Relaxed structures from a DFT study of Rh on Ru's site at the prismatic ⟨a⟩ edge dislocation in Ru (P63/mmc)

They can include metastable forms and reference structures, such as a clean host or a free molecule. Learned potentials proposed many of the starting structures, and made any amorphous part.

The defect in the dipole's cell (RhRu647), relaxed in PBEsol with the first 422 atoms held:
648
Lattice="36.5623 0 0 1.2785 27.9945 0 0 0 8.4954" pbc="T T T"
Ru 24.765 1.202 0.001
Ru 27.54 1.221 0.001
Ru 21.99 1.262 0.001
Ru 30.333 1.317 0.001
Ru 19.19 1.385 0.001
Ru 33.139 1.44 0.001
Ru 16.396 1.511 0.001
Ru 13.59 1.647 0.001
Ru 35.95 1.571 0.001
Ru 2.203 1.706 0.001
Ru 5.069 1.844 0.001
Ru 10.767 1.772 0.001
Ru 7.897 1.909 0.001
Ru 26.142 3.534 0.001
Ru 20.654 3.629 0.001
Ru 23.401 3.554 0.001
Ru 28.887 3.576 0.001
Ru 17.89 3.741 0.001
Ru 31.65 3.666 0.001
Ru 34.426 3.784 0.001
Ru 0.657 3.914 0.001
Ru 15.121 3.865 0.001
Ru 12.313 3.998 0.001
Ru 3.474 4.056 0.001
Ru 9.509 4.143 0.001
Ru 6.395 4.243 0.001
Ru 22.066 5.915 0.001
Ru 24.777 5.869 0.001
Ru 27.488 5.876 0.001
Ru 30.207 5.932 0.001
Ru 19.352 6 0.001
Ru 32.933 6.026 0.001
Ru 16.627 6.112 0.001
Ru 35.669 6.143 0.001
Ru 13.882 6.231 0.001
Ru 1.887 6.271 0.001
Ru 4.671 6.44 0
Ru 8.126 6.424 0.002
Ru 11.076 6.373 0.001
Ru 20.774 8.295 0.001
Ru 18.115 8.397 0.001
Ru 34.137 8.417 0.001
Ru 15.479 8.521 0.001
Ru 36.764 8.554 0.001
Ru 2.775 8.739 0.001
Ru 12.884 8.674 0.001
Ru 5.314 8.927 0
Ru 10.343 8.872 0.001
Ru 7.816 8.973 0
Ru 16.89 10.828 0.001
Ru 1.378 11.002 0.001
Ru 14.286 10.968 0.001
Ru 11.699 11.111 0
Ru 3.963 11.15 0
Ru 9.12 11.232 0
Ru 6.54 11.268 0
Ru 15.657 13.281 0.001
Ru 2.6 13.446 0.001
Ru 13.059 13.422 0.001
Ru 10.453 13.534 0
Ru 5.211 13.555 0
Ru 7.834 13.588 0
Ru 14.404 15.726 0.001
Ru 3.868 15.844 0.001
Ru 11.784 15.834 0.001
Ru 6.508 15.903 0
Ru 9.151 15.898 0
Ru 15.769 18.034 0.001
Ru 2.503 18.141 0.001
Ru 13.133 18.141 0.001
Ru 5.159 18.216 0.001
Ru 7.822 18.243 0
Ru 10.483 18.217 0.001
Ru 17.189 20.329 0.001
Ru 1.092 20.422 0.001
Ru 14.523 20.439 0.001
Ru 3.776 20.514 0.001
Ru 11.845 20.524 0.001
Ru 6.469 20.566 0.001
Ru 9.158 20.57 0.001
Ru 15.982 22.708 0.001
Ru 2.343 22.786 0.001
Ru 13.249 22.813 0.001
Ru 5.077 22.868 0.001
Ru 7.804 22.904 0.001
Ru 10.526 22.884 0.001
Ru 20.261 24.809 0.001
Ru 17.467 24.945 0.001
Ru 34.643 24.894 0.001
Ru 37.432 25.022 0.001
Ru 3.651 25.136 0.001
Ru 14.694 25.067 0.001
Ru 6.417 25.216 0.001
Ru 9.171 25.229 0.001
Ru 11.925 25.176 0.001
Ru 21.782 27.03 0.001
Ru 33.114 27.098 0.001
Ru 18.981 27.157 0.001
Ru 35.924 27.229 0.001
Ru 16.175 27.292 0.001
Ru 2.173 27.36 0.001
Ru 13.38 27.418 0.001
Ru 4.981 27.483 0.001
Ru 10.567 27.534 0.001
Ru 7.786 27.562 0.001
Ru 26.152 0.435 2.125
Ru 23.372 0.461 2.125
Ru 28.958 0.516 2.125
Ru 20.559 0.578 2.125
Ru 31.766 0.639 2.125
Ru 17.763 0.703 2.125
Ru 14.957 0.839 2.125
Ru 34.579 0.771 2.125
Ru 0.827 0.902 2.125
Ru 3.659 1.037 2.125
Ru 12.157 0.965 2.125
Ru 6.496 1.134 2.125
Ru 9.307 1.102 2.125
Ru 22.014 2.82 2.125
Ru 24.768 2.768 2.125
Ru 27.522 2.782 2.125
Ru 19.245 2.928 2.125
Ru 30.288 2.863 2.125
Ru 16.472 3.05 2.125
Ru 33.07 2.978 2.125
Ru 35.86 3.106 2.125
Ru 2.108 3.243 2.125
Ru 13.678 3.187 2.125
Ru 10.872 3.315 2.124
Ru 4.968 3.399 2.125
Ru 7.934 3.515 2.124
Ru 23.413 5.112 2.125
Ru 26.134 5.093 2.125
Ru 28.861 5.13 2.125
Ru 20.689 5.183 2.125
Ru 31.595 5.213 2.125
Ru 17.957 5.288 2.125
Ru 34.339 5.323 2.125
Ru 0.541 5.446 2.125
Ru 15.217 5.404 2.125
Ru 12.43 5.527 2.125
Ru 3.346 5.568 2.125
Ru 6.318 5.638 2.125
Ru 9.603 5.611 2.124
Ru 22.092 7.472 2.125
Ru 19.414 7.556 2.125
Ru 32.845 7.577 2.125
Ru 16.748 7.666 2.125
Ru 35.508 7.695 2.125
Ru 1.57 7.84 2.125
Ru 14.112 7.795 2.125
Ru 4.108 8.04 2.125
Ru 6.596 8.019 2.122
Ru 11.534 7.96 2.124
Ru 9.025 8.075 2.125
Ru 18.169 9.961 2.125
Ru 15.552 10.085 2.125
Ru 36.681 10.11 2.125
Ru 12.957 10.219 2.124
Ru 2.706 10.267 2.124
Ru 5.28 10.43 2.124
Ru 10.38 10.374 2.124
Ru 7.823 10.495 2.124
Ru 16.926 12.399 2.125
Ru 14.328 12.541 2.125
Ru 1.331 12.571 2.125
Ru 3.927 12.704 2.124
Ru 11.735 12.678 2.124
Ru 6.529 12.803 2.124
Ru 9.135 12.777 2.124
Ru 15.679 14.852 2.125
Ru 2.579 14.997 2.124
Ru 13.073 14.981 2.124
Ru 5.198 15.096 2.124
Ru 7.83 15.126 2.124
Ru 10.457 15.081 2.124
Ru 14.427 17.294 2.125
Ru 3.847 17.399 2.124
Ru 11.796 17.395 2.124
Ru 6.497 17.454 2.124
Ru 9.149 17.451 2.124
Ru 15.822 19.598 2.125
Ru 2.46 19.695 2.125
Ru 13.163 19.7 2.124
Ru 5.136 19.769 2.124
Ru 7.815 19.795 2.124
Ru 10.493 19.772 2.124
Ru 17.312 21.883 2.125
Ru 1.005 21.973 2.125
Ru 14.585 21.995 2.125
Ru 3.73 22.066 2.125
Ru 6.45 22.121 2.124
Ru 9.16 22.127 2.124
Ru 11.872 22.081 2.124
Ru 18.818 24.131 2.125
Ru 36.076 24.216 2.125
Ru 2.289 24.333 2.125
Ru 16.049 24.255 2.125
Ru 5.052 24.422 2.124
Ru 10.537 24.442 2.125
Ru 13.284 24.367 2.125
Ru 7.796 24.463 2.124
Ru 20.35 26.348 2.125
Ru 34.553 26.429 2.125
Ru 17.544 26.485 2.125
Ru 14.748 26.611 2.125
Ru 37.363 26.559 2.125
Ru 3.606 26.682 2.125
Ru 11.949 26.733 2.125
Ru 6.4 26.777 2.125
Ru 9.174 26.795 2.124
Ru 24.765 1.202 4.249
Ru 27.54 1.221 4.249
Ru 21.99 1.262 4.249
Ru 30.333 1.317 4.249
Ru 19.19 1.385 4.249
Ru 33.139 1.44 4.249
Ru 16.396 1.511 4.249
Ru 13.59 1.647 4.249
Ru 35.95 1.571 4.249
Ru 2.203 1.706 4.249
Ru 5.069 1.844 4.248
Ru 10.767 1.772 4.249
Ru 7.897 1.909 4.248
Ru 26.142 3.534 4.249
Ru 20.654 3.629 4.249
Ru 23.401 3.554 4.249
Ru 28.887 3.576 4.249
Ru 17.89 3.741 4.249
Ru 31.65 3.666 4.249
Ru 34.426 3.784 4.249
Ru 0.657 3.914 4.249
Ru 15.121 3.864 4.249
Ru 12.313 3.998 4.249
Ru 3.474 4.056 4.248
Ru 9.509 4.143 4.249
Ru 6.395 4.243 4.249
Ru 22.066 5.915 4.249
Ru 24.777 5.869 4.249
Ru 27.488 5.876 4.249
Ru 30.207 5.932 4.249
Ru 19.352 6 4.249
Ru 32.933 6.026 4.249
Ru 16.627 6.112 4.249
Ru 35.669 6.143 4.249
Ru 13.882 6.231 4.248
Ru 1.887 6.271 4.248
Ru 4.671 6.439 4.248
Ru 8.126 6.424 4.25
Ru 11.076 6.373 4.249
Ru 20.774 8.295 4.249
Ru 18.115 8.397 4.249
Ru 34.137 8.417 4.249
Ru 15.479 8.521 4.249
Ru 36.764 8.554 4.249
Ru 2.775 8.739 4.248
Ru 12.884 8.674 4.248
Ru 5.314 8.927 4.248
Ru 10.343 8.872 4.249
Ru 7.816 8.973 4.247
Ru 16.89 10.828 4.249
Ru 1.378 11.002 4.248
Ru 14.286 10.968 4.249
Ru 11.699 11.111 4.248
Ru 3.963 11.15 4.248
Ru 9.12 11.232 4.248
Ru 6.54 11.268 4.248
Ru 15.657 13.281 4.249
Ru 2.6 13.446 4.248
Ru 13.059 13.422 4.248
Ru 10.453 13.534 4.248
Ru 5.211 13.555 4.248
Ru 7.834 13.588 4.248
Ru 14.404 15.726 4.248
Ru 3.868 15.844 4.248
Ru 11.784 15.834 4.248
Ru 6.508 15.903 4.248
Ru 9.151 15.898 4.248
Ru 15.769 18.034 4.249
Ru 2.503 18.141 4.248
Ru 13.133 18.141 4.248
Ru 5.159 18.216 4.248
Ru 7.822 18.243 4.248
Ru 10.483 18.217 4.248
Ru 17.189 20.329 4.249
Ru 1.092 20.422 4.249
Ru 14.523 20.439 4.248
Ru 3.776 20.514 4.248
Ru 11.845 20.524 4.248
Ru 6.469 20.566 4.248
Ru 9.158 20.57 4.248
Ru 15.982 22.708 4.249
Ru 2.343 22.786 4.249
Ru 13.249 22.813 4.248
Ru 5.077 22.868 4.248
Ru 7.804 22.904 4.248
Ru 10.526 22.884 4.248
Ru 20.261 24.809 4.249
Ru 17.467 24.945 4.249
Ru 34.643 24.894 4.249
Ru 37.432 25.022 4.249
Ru 3.651 25.136 4.249
Ru 14.694 25.067 4.249
Ru 6.417 25.216 4.248
Ru 9.171 25.229 4.248
Ru 11.925 25.176 4.248
Ru 21.782 27.03 4.249
Ru 33.114 27.098 4.249
Ru 18.981 27.157 4.249
Ru 35.924 27.229 4.249
Ru 16.175 27.292 4.249
Ru 2.173 27.36 4.249
Ru 13.38 27.418 4.249
Ru 4.981 27.483 4.249
Ru 10.567 27.534 4.248
Ru 7.786 27.562 4.248
Ru 26.152 0.435 6.373
Ru 23.372 0.461 6.373
Ru 28.958 0.516 6.373
Ru 20.559 0.578 6.373
Ru 31.766 0.639 6.373
Ru 17.763 0.703 6.373
Ru 14.957 0.839 6.372
Ru 34.579 0.771 6.373
Ru 0.827 0.902 6.372
Ru 3.659 1.037 6.372
Ru 12.157 0.965 6.373
Ru 6.496 1.134 6.372
Ru 9.307 1.102 6.372
Ru 22.014 2.82 6.373
Ru 24.768 2.768 6.373
Ru 27.522 2.782 6.373
Ru 19.245 2.928 6.373
Ru 30.288 2.863 6.373
Ru 16.472 3.05 6.373
Ru 33.07 2.978 6.373
Ru 35.86 3.106 6.372
Ru 2.108 3.243 6.372
Ru 13.678 3.187 6.373
Ru 10.872 3.315 6.372
Ru 4.968 3.399 6.372
Ru 7.934 3.515 6.372
Ru 23.413 5.112 6.373
Ru 26.134 5.093 6.373
Ru 28.861 5.13 6.373
Ru 20.689 5.183 6.373
Ru 31.595 5.213 6.373
Ru 17.957 5.288 6.373
Ru 34.339 5.323 6.372
Ru 0.541 5.446 6.372
Ru 15.217 5.404 6.373
Ru 12.43 5.527 6.373
Ru 3.346 5.568 6.373
Ru 6.318 5.638 6.373
Ru 9.602 5.611 6.372
Ru 22.092 7.472 6.373
Ru 19.414 7.556 6.373
Ru 32.845 7.577 6.372
Ru 16.748 7.666 6.373
Ru 35.508 7.695 6.373
Ru 1.57 7.84 6.373
Ru 14.112 7.795 6.372
Ru 4.108 8.04 6.372
Ru 6.596 8.019 6.37
Ru 11.534 7.96 6.372
Ru 9.025 8.075 6.372
Ru 18.169 9.961 6.373
Ru 15.552 10.085 6.372
Ru 36.681 10.11 6.372
Ru 12.957 10.219 6.372
Ru 2.706 10.267 6.372
Ru 5.28 10.43 6.371
Ru 10.38 10.374 6.372
Ru 7.823 10.495 6.371
Ru 16.926 12.399 6.372
Ru 14.328 12.541 6.372
Ru 1.331 12.571 6.372
Ru 3.927 12.704 6.372
Ru 11.735 12.678 6.372
Ru 6.529 12.803 6.371
Ru 9.135 12.777 6.371
Ru 15.679 14.852 6.372
Ru 2.579 14.997 6.372
Ru 13.073 14.981 6.372
Ru 5.198 15.096 6.371
Ru 7.83 15.126 6.372
Ru 10.457 15.081 6.371
Ru 14.427 17.294 6.372
Ru 3.847 17.399 6.372
Ru 11.796 17.395 6.372
Ru 6.497 17.454 6.372
Ru 9.149 17.451 6.372
Ru 15.822 19.598 6.372
Ru 2.46 19.695 6.372
Ru 13.163 19.7 6.372
Ru 5.136 19.769 6.372
Ru 7.815 19.795 6.372
Ru 10.493 19.772 6.372
Ru 17.312 21.883 6.372
Ru 1.005 21.973 6.372
Ru 14.585 21.995 6.372
Ru 3.73 22.066 6.372
Ru 6.45 22.121 6.372
Ru 9.16 22.127 6.372
Ru 11.872 22.081 6.372
Ru 18.818 24.131 6.372
Ru 36.076 24.216 6.373
Ru 2.289 24.333 6.372
Ru 16.049 24.255 6.372
Ru 5.052 24.422 6.372
Ru 10.537 24.442 6.372
Ru 13.284 24.367 6.372
Ru 7.796 24.463 6.372
Ru 20.35 26.348 6.372
Ru 34.553 26.429 6.373
Ru 17.544 26.485 6.372
Ru 14.748 26.611 6.372
Ru 37.363 26.559 6.372
Ru 3.606 26.682 6.372
Ru 11.949 26.733 6.372
Ru 6.4 26.777 6.372
Ru 9.174 26.795 6.372
Ru 23.445 8.224 0.001
Ru 26.122 8.202 0.002
Ru 28.802 8.229 0.001
Ru 31.477 8.304 0.001
Ru 24.787 10.546 0.002
Ru 27.44 10.542 0.001
Ru 22.142 10.601 0.002
Ru 30.089 10.6 0.002
Ru 19.509 10.702 0.001
Ru 32.725 10.705 0.002
Ru 35.343 10.843 0.001
Ru 23.478 12.916 0.001
Ru 26.106 12.87 0.001
Ru 28.739 12.901 0.001
Ru 20.864 13.015 0.002
Ru 31.356 13.004 0.001
Ru 18.257 13.143 0.001
Ru 33.964 13.141 0.001
Ru 36.562 13.297 0.001
Ru 24.801 15.22 0.001
Ru 22.202 15.318 0.001
Ru 30.008 15.297 0.001
Ru 32.604 15.43 0.001
Ru 19.609 15.454 0.002
Ru 17.011 15.596 0.001
Ru 35.199 15.591 0.001
Ru 1.245 15.732 0.001
Ru 23.556 17.622 0.001
Ru 31.229 17.735 0.001
Ru 20.981 17.776 0.002
Ru 18.385 17.911 0.001
Ru 33.815 17.89 0.002
Ru 36.429 18.026 0.001
Ru 24.91 19.924 0.004
Ru 22.402 20.037 0.001
Ru 29.826 19.963 0.001
Ru 19.825 20.2 0.002
Ru 32.366 20.161 0.001
Ru 34.991 20.304 0.001
Ru 24.335 22.386 0.002
Ru 27.631 22.352 0.003
Ru 30.594 22.432 0.001
Ru 21.507 22.469 0.001
Ru 18.721 22.591 0.001
Ru 33.399 22.554 0.001
Ru 36.162 22.677 0.001
Ru 26.01 24.477 0.002
Ru 28.969 24.599 0.002
Ru 23.064 24.681 0.002
Ru 31.834 24.757 0.001
Ru 24.633 26.892 0.001
Ru 27.443 26.862 0.002
Ru 30.28 26.961 0.001
Ru 24.78 7.427 2.125
Ru 27.47 7.432 2.125
Ru 30.161 7.484 2.125
Ru 23.453 9.778 2.125
Ru 26.115 9.754 2.125
Ru 28.779 9.782 2.125
Ru 20.804 9.855 2.125
Ru 31.434 9.857 2.125
Ru 34.069 9.975 2.125
Ru 24.788 12.103 2.125
Ru 27.429 12.094 2.125
Ru 22.153 12.162 2.125
Ru 30.066 12.159 2.125
Ru 19.533 12.27 2.125
Ru 32.69 12.268 2.125
Ru 35.298 12.41 2.125
Ru 26.102 14.401 2.126
Ru 28.725 14.437 2.126
Ru 23.484 14.463 2.125
Ru 20.878 14.574 2.126
Ru 31.334 14.556 2.125
Ru 18.28 14.714 2.125
Ru 33.935 14.704 2.125
Ru 36.533 14.859 2.125
Rh 27.396 16.723 2.126
Ru 24.815 16.77 2.125
Ru 22.243 16.884 2.125
Ru 29.973 16.857 2.126
Ru 19.65 17.028 2.125
Ru 32.552 16.998 2.125
Ru 17.048 17.167 2.125
Ru 35.156 17.158 2.125
Ru 1.21 17.294 2.125
Ru 26.126 19.028 2.125
Ru 23.595 19.124 2.126
Ru 28.616 19.08 2.126
Ru 21.055 19.322 2.125
Ru 31.158 19.264 2.125
Ru 33.732 19.446 2.125
Ru 18.459 19.473 2.125
Ru 36.361 19.582 2.125
Ru 22.861 21.623 2.125
Ru 25.803 21.572 2.126
Ru 29.282 21.555 2.126
Ru 32.054 21.731 2.125
Ru 20.055 21.764 2.125
Ru 34.832 21.857 2.125
Ru 27.547 23.75 2.125
Ru 24.428 23.855 2.125
Ru 30.467 23.948 2.126
Ru 21.625 23.997 2.125
Ru 33.283 24.086 2.125
Ru 26.044 26.084 2.126
Ru 23.171 26.223 2.125
Ru 28.869 26.154 2.126
Ru 31.738 26.293 2.125
Ru 23.445 8.224 4.249
Ru 26.122 8.202 4.249
Ru 28.802 8.229 4.249
Ru 31.477 8.304 4.249
Ru 24.787 10.546 4.249
Ru 27.44 10.542 4.249
Ru 22.142 10.601 4.249
Ru 30.089 10.6 4.249
Ru 19.509 10.702 4.249
Ru 32.725 10.705 4.249
Ru 35.343 10.843 4.249
Ru 23.478 12.916 4.25
Ru 20.864 13.015 4.249
Ru 31.356 13.004 4.249
Ru 18.257 13.144 4.249
Ru 33.964 13.141 4.249
Ru 36.562 13.297 4.249
Ru 24.801 15.22 4.25
Ru 22.202 15.318 4.25
Ru 30.008 15.297 4.249
Ru 32.604 15.43 4.25
Ru 19.609 15.454 4.249
Ru 17.011 15.596 4.249
Ru 35.199 15.591 4.248
Ru 1.245 15.732 4.248
Ru 23.557 17.622 4.249
Ru 31.229 17.735 4.25
Ru 20.981 17.776 4.249
Ru 18.385 17.91 4.249
Ru 33.815 17.89 4.248
Ru 36.429 18.026 4.249
Ru 24.91 19.924 4.247
Ru 22.402 20.037 4.25
Ru 29.826 19.962 4.249
Ru 19.825 20.2 4.249
Ru 32.366 20.161 4.249
Ru 34.991 20.304 4.249
Ru 24.335 22.385 4.249
Ru 27.63 22.352 4.248
Ru 30.595 22.432 4.248
Ru 21.507 22.469 4.249
Ru 18.721 22.591 4.249
Ru 33.399 22.554 4.249
Ru 36.162 22.677 4.249
Ru 28.968 24.599 4.249
Ru 23.064 24.681 4.25
Ru 31.834 24.757 4.25
Ru 24.632 26.892 4.249
Ru 27.443 26.863 4.249
Ru 30.28 26.961 4.249
Ru 26.106 12.87 4.25
Ru 28.739 12.901 4.25
Ru 27.406 15.191 4.26
Ru 26.113 17.502 4.26
Ru 28.654 17.573 4.259
Ru 27.337 19.979 4.263
Ru 26.01 24.477 4.25
Ru 24.78 7.427 6.373
Ru 27.47 7.432 6.373
Ru 30.161 7.484 6.373
Ru 23.453 9.779 6.373
Ru 26.114 9.754 6.373
Ru 28.779 9.781 6.373
Ru 20.804 9.855 6.373
Ru 31.433 9.858 6.373
Ru 34.069 9.975 6.373
Ru 24.785 12.099 6.373
Ru 27.429 12.094 6.373
Ru 22.152 12.162 6.373
Ru 30.069 12.155 6.373
Ru 19.533 12.269 6.373
Ru 32.691 12.268 6.373
Ru 35.298 12.41 6.372
Ru 26.102 14.407 6.374
Ru 28.725 14.441 6.373
Ru 23.484 14.462 6.373
Ru 20.877 14.573 6.373
Ru 31.335 14.555 6.373
Ru 18.28 14.714 6.373
Ru 33.936 14.703 6.373
Ru 36.534 14.859 6.373
Ru 27.396 16.728 6.374
Ru 24.814 16.767 6.373
Ru 22.238 16.885 6.373
Ru 29.972 16.853 6.374
Ru 19.65 17.028 6.373
Ru 32.558 16.998 6.373
Ru 17.047 17.167 6.373
Ru 35.155 17.158 6.373
Ru 1.211 17.294 6.372
Ru 26.116 19.022 6.373
Ru 23.592 19.125 6.373
Ru 28.622 19.072 6.374
Ru 21.053 19.321 6.373
Ru 31.161 19.264 6.372
Ru 33.734 19.446 6.373
Ru 18.458 19.473 6.373
Ru 36.362 19.583 6.373
Ru 22.862 21.624 6.373
Ru 25.807 21.571 6.374
Ru 29.277 21.558 6.373
Ru 32.053 21.731 6.373
Ru 20.055 21.764 6.373
Ru 34.832 21.856 6.373
Ru 27.546 23.749 6.373
Ru 24.43 23.854 6.373
Ru 30.465 23.945 6.373
Ru 21.625 23.997 6.373
Ru 33.283 24.086 6.373
Ru 26.044 26.084 6.373
Ru 23.171 26.224 6.373
Ru 28.869 26.153 6.373
Ru 31.737 26.293 6.373
Ru 27.405 15.192 8.487
Ru 26.113 17.502 8.488
Ru 28.653 17.573 8.487
Ru 27.337 19.978 8.486
